Relaxed point defects in ZnCdO2 (Pmc21)

Each is one defect in a periodic cell, named by the atoms that it adds and removes. Nearby atoms may have rearranged, and its site needn't be the most stable one. Unless it was free, the lattice is the bulk crystal's, which may come from another functional.

One Zn vacancy (Cd40O80Zn39, charge -2), relaxed in r2SCAN:
159
Lattice="13.5283 0 0 6.7642 5.9906 -10.9468 6.7642 11.9813 5.4734" pbc="T T T"
O 10.201 8.197 -8.995
O 13.528 8.185 -8.988
O 16.857 8.199 -8.998
O 20.292 8.222 -8.902
O 11.834 4.878 -8.762
O 15.226 4.88 -8.762
O 8.451 4.852 -8.704
O 18.604 4.854 -8.704
O 18.579 10.906 -8.675
O 22.002 10.906 -8.674
Cd 8.432 7.041 -8.391
Cd 18.624 7.044 -8.389
Cd 11.846 7.013 -8.226
Cd 15.211 7.016 -8.227
Zn 10.156 9.966 -8.2
Zn 13.524 9.968 -8.206
Zn 16.895 9.968 -8.201
Zn 20.29 9.962 -8.187
O 6.763 3.774 -6.253
O 10.139 3.773 -6.294
O 13.528 3.788 -6.32
O 16.918 3.77 -6.291
O 13.528 15.712 -6.29
O 16.926 15.723 -6.287
O 23.66 15.721 -6.285
O 20.293 15.803 -6.258
O 10.16 9.786 -6.245
O 13.527 9.776 -6.249
O 16.893 9.784 -6.245
O 20.291 9.825 -6.215
O 8.469 7.071 -6.07
O 18.584 7.07 -6.069
O 11.845 7.068 -6.007
O 15.207 7.067 -6.009
O 11.838 13.029 -5.974
O 15.22 13.031 -5.972
O 18.61 13.055 -5.994
O 21.973 13.058 -5.992
Zn 20.289 7.973 -5.578
Cd 11.832 4.918 -5.532
Cd 15.224 4.917 -5.534
Cd 5.067 4.951 -5.531
Cd 8.459 4.952 -5.533
Zn 10.135 7.971 -5.512
Zn 13.525 7.978 -5.469
Zn 16.916 7.967 -5.511
Cd 18.582 10.924 -5.474
Cd 21.999 10.926 -5.474
Zn 13.527 13.948 -5.471
Zn 16.918 13.962 -5.49
Zn 20.289 14.008 -5.51
Zn 23.67 13.959 -5.488
Cd 15.201 16.844 -5.466
Cd 25.383 16.846 -5.466
Cd 18.561 16.95 -5.531
Cd 22.025 16.948 -5.531
Cd 11.845 10.898 -5.443
Cd 15.209 10.899 -5.445
O 13.53 2.175 -3.578
O 6.764 8.133 -3.591
O 20.293 14.136 -3.552
O 3.352 2.157 -3.538
O 6.764 2.152 -3.512
O 10.175 2.159 -3.539
O 10.165 8.124 -3.542
O 13.528 8.118 -3.509
O 16.892 8.125 -3.542
O 13.528 14.119 -3.516
O 16.905 14.125 -3.535
O 23.682 14.124 -3.533
O 5.073 4.879 -3.297
O 8.445 4.879 -3.298
O 11.803 4.882 -3.336
O 15.25 4.885 -3.338
O 8.468 10.85 -3.25
O 11.847 10.856 -3.224
O 15.217 10.857 -3.225
O 18.596 10.85 -3.249
Zn 3.378 3.953 -2.768
Zn 6.759 3.959 -2.765
Zn 10.139 3.955 -2.769
Zn 13.528 3.985 -2.805
Cd 8.449 7.011 -2.769
Cd 18.607 7.011 -2.769
Zn 10.152 9.911 -2.75
Zn 16.912 9.912 -2.751
Zn 20.297 9.918 -2.781
Cd 18.606 12.997 -2.764
Cd 21.979 12.996 -2.765
Zn 16.914 15.932 -2.772
Zn 20.296 15.943 -2.803
Zn 23.671 15.932 -2.769
Cd 11.837 6.975 -2.694
Cd 15.219 6.976 -2.694
Zn 13.533 9.911 -2.731
Cd 11.832 13 -2.714
Cd 15.224 13.003 -2.716
Zn 13.526 15.924 -2.734
O 13.527 3.957 -0.924
O 3.418 3.825 -0.811
O 10.106 3.827 -0.812
O 6.763 3.872 -0.799
O 10.143 9.788 -0.794
O 13.531 9.755 -0.777
O 16.916 9.789 -0.795
O 20.293 9.805 -0.821
O 18.603 13.06 -0.555
O 21.986 13.058 -0.557
O 2.062 0.874 -0.543
O 11.469 0.874 -0.549
O 5.157 1.105 -0.522
O 8.375 1.105 -0.521
O 11.822 7.035 -0.48
O 15.24 7.034 -0.481
O 5.082 7.098 -0.544
O 8.448 7.098 -0.544
O 11.84 13.039 -0.497
O 15.22 13.042 -0.498
Zn 3.461 2.034 -0.009
Zn 10.071 2.034 -0.012
Zn 6.766 2.08 -0.003
Cd 5.062 4.972 0.014
Cd 8.462 4.973 0.016
Zn 13.532 7.939 -0.014
Zn 6.764 8.021 -0.029
Zn 10.154 7.987 -0.02
Zn 16.905 7.99 -0.018
Cd 8.453 10.932 0.001
Cd 11.842 10.893 0.014
Cd 15.218 10.897 0.013
Cd 18.605 10.933 0.001
Zn 10.138 13.973 -0.004
Zn 13.529 13.975 0.012
Zn 16.923 13.977 -0.005
Zn 20.295 13.977 -0.042
Cd 11.872 4.809 0.053
Cd 15.181 4.809 0.054
O 6.764 8.165 1.928
O 10.128 8.179 1.933
O 13.529 8.169 1.944
O 16.929 8.177 1.934
O 5.081 4.917 2.239
O 8.441 4.919 2.242
O 8.438 10.91 2.206
O 11.834 10.878 2.234
O 15.227 10.88 2.233
O 18.618 10.908 2.206
Cd 11.822 7.053 2.723
Cd 15.233 7.053 2.725
Zn 6.765 9.972 2.707
Zn 10.111 9.98 2.719
Zn 13.532 9.958 2.733
Zn 16.946 9.977 2.721
Cd 11.803 13.03 2.746
Cd 15.253 13.032 2.746
Cd 5.077 7.052 2.751
Cd 8.45 7.056 2.753
Cd 8.392 13.084 2.871
Cd 18.665 13.083 2.864
